Relaxed crystal structures

CaY4As4Te (I4/m), relaxed in r2SCAN:
{"group": "I4/m", "cell": {"a": 9.403, "c": 5.908}, "sites": [["Ca", "2a", 0, 0, 0], ["Y", "8h", 0.1859, 0.3924, 0], ["Te", "2b", 0, 0, 0.5], ["As", "8h", 0.3053, 0.1064, 0]]}

Lu3MgAs3Te (I-43m), relaxed in r2SCAN:
{"group": "I-43m", "cell": {"a": 11.506}, "sites": [["Mg", "8c", 0.1417, 0.1417, 0.1417], ["Te", "8c", 0.3794, 0.3794, 0.3794], ["Lu", "24g", 0.3745, 0.3745, 0.1173], ["As", "24g", 0.1249, 0.1249, 0.3754]]}

Ca2Tm3As3TeS (Cm), relaxed in r2SCAN:
{"group": "Im", "cell": {"a": 9.294, "b": 5.83, "c": 9.251, "beta": 90.19}, "sites": [["Ca", "2a", 0, 0, 0], ["Ca", "2a", 0.1891, 0, 0.3893], ["Tm", "2a", 0.3909, 0, 0.8093], ["Tm", "2a", 0.6081, 0, 0.1803], ["Tm", "2a", 0.8198, 0, 0.6029], ["Te", "2a", 0.5065, 0, 0.5003], ["S", "2a", 0.6918, 0, 0.891], ["As", "2a", 0.8882, 0, 0.3015], ["As", "2a", 0.1053, 0, 0.6968], ["As", "2a", 0.3128, 0, 0.0993]]}

Tb4MgAs4Te (I-4), relaxed in r2SCAN:
{"group": "I-4", "cell": {"a": 13.124, "c": 11.716}, "sites": [["Mg", "8g", 0.1723, 0.0568, 0.1411], ["Te", "8g", 0.0467, 0.858, 0.1173], ["Tb", "8g", 0.2554, 0.7484, 0.1256], ["Tb", "8g", 0.0536, 0.3543, 0.1241], ["Tb", "8g", 0.4489, 0.1493, 0.1261], ["Tb", "8g", 0.3498, 0.4498, 0.1196], ["As", "8g", 0.3512, 0.9488, 0.1248], ["As", "8g", 0.2508, 0.2512, 0.1254], ["As", "8g", 0.1501, 0.5522, 0.1254], ["As", "8g", 0.4513, 0.6494, 0.126]]}

LiSc3As2TeS (P21/m), relaxed in r2SCAN:
{"group": "P2_1/m", "cell": {"a": 6.761, "b": 3.866, "c": 13.322, "beta": 95.17}, "sites": [["Li", "2e", 0.7807, 0.25, 1.0443], ["Te", "2e", 0.1882, 0.25, 0.1243], ["Sc", "2e", 0.551, 0.25, 0.2613], ["As", "2e", 0.898, 0.25, 0.3823], ["Sc", "2e", 0.2532, 0.25, 0.4985], ["As", "2e", 0.6063, 0.25, 0.6204], ["Sc", "2e", -0.0312, 0.25, 0.7391], ["S", "2e", 0.31, 0.25, 0.8407]]}

LiSc3As2TeS (R3m), relaxed in r2SCAN:
{"group": "R3m", "cell": {"a": 3.88, "c": 38.885}, "sites": [["Li", "3a", 0, 0, 0], ["Te", "3a", 0, 0, 0.3837], ["Sc", "3a", 0, 0, 0.7635], ["As", "3a", 0, 0, 0.1372], ["Sc", "3a", 0, 0, 0.5112], ["As", "3a", 0, 0, 0.8853], ["Sc", "3a", 0, 0, 0.2598], ["S", "3a", 0, 0, 0.6287]]}

Y3MgAs3Te (I-43m), relaxed in r2SCAN:
{"group": "I-43m", "cell": {"a": 11.73}, "sites": [["Mg", "8c", 0.1423, 0.1423, 0.1423], ["Te", "8c", 0.3814, 0.3814, 0.3814], ["Y", "24g", 0.3745, 0.3745, 0.1186], ["As", "24g", 0.125, 0.125, 0.3744]]}

Lu3ZnAs3Te (I-43m), relaxed in r2SCAN:
{"group": "I-43m", "cell": {"a": 11.52}, "sites": [["Zn", "8c", 0.1734, 0.1734, 0.1734], ["Te", "8c", 0.3789, 0.3789, 0.3789], ["Lu", "24g", 0.3745, 0.3745, 0.1225], ["As", "24g", 0.1241, 0.1241, 0.3771]]}

CaTh2CuAs3Te (C2), relaxed in r2SCAN:
{"group": "I2", "cell": {"a": 9.526, "b": 8.814, "c": 9.481, "beta": 91.04}, "sites": [["Ca", "2a", 0, 0.375, 0], ["Ca", "2b", 0.5, 0.1074, 0], ["Th", "4c", 0.1743, -0.033, 0.2641], ["Th", "4c", 0.7543, 0.2236, 0.3507], ["Cu", "2a", 0, 0.8394, 0], ["Cu", "2b", 0.5, 0.5883, 0], ["Te", "4c", 0.8245, 0.0569, 0.0624], ["As", "4c", 0.1829, 0.9049, 0.5722], ["As", "4c", 0.0687, 0.288, 0.3275], ["As", "4c", 0.9382, 0.6579, 0.8164]]}

LuBeAsTe (P3m1), relaxed in r2SCAN:
{"group": "P3m1", "cell": {"a": 3.961, "c": 6.649}, "sites": [["Lu", "1a", 0, 0, 0], ["Te", "1b", "1/3", "2/3", 0.2773], ["Be", "1b", "1/3", "2/3", 0.6419], ["As", "1c", "2/3", "1/3", 0.7429]]}
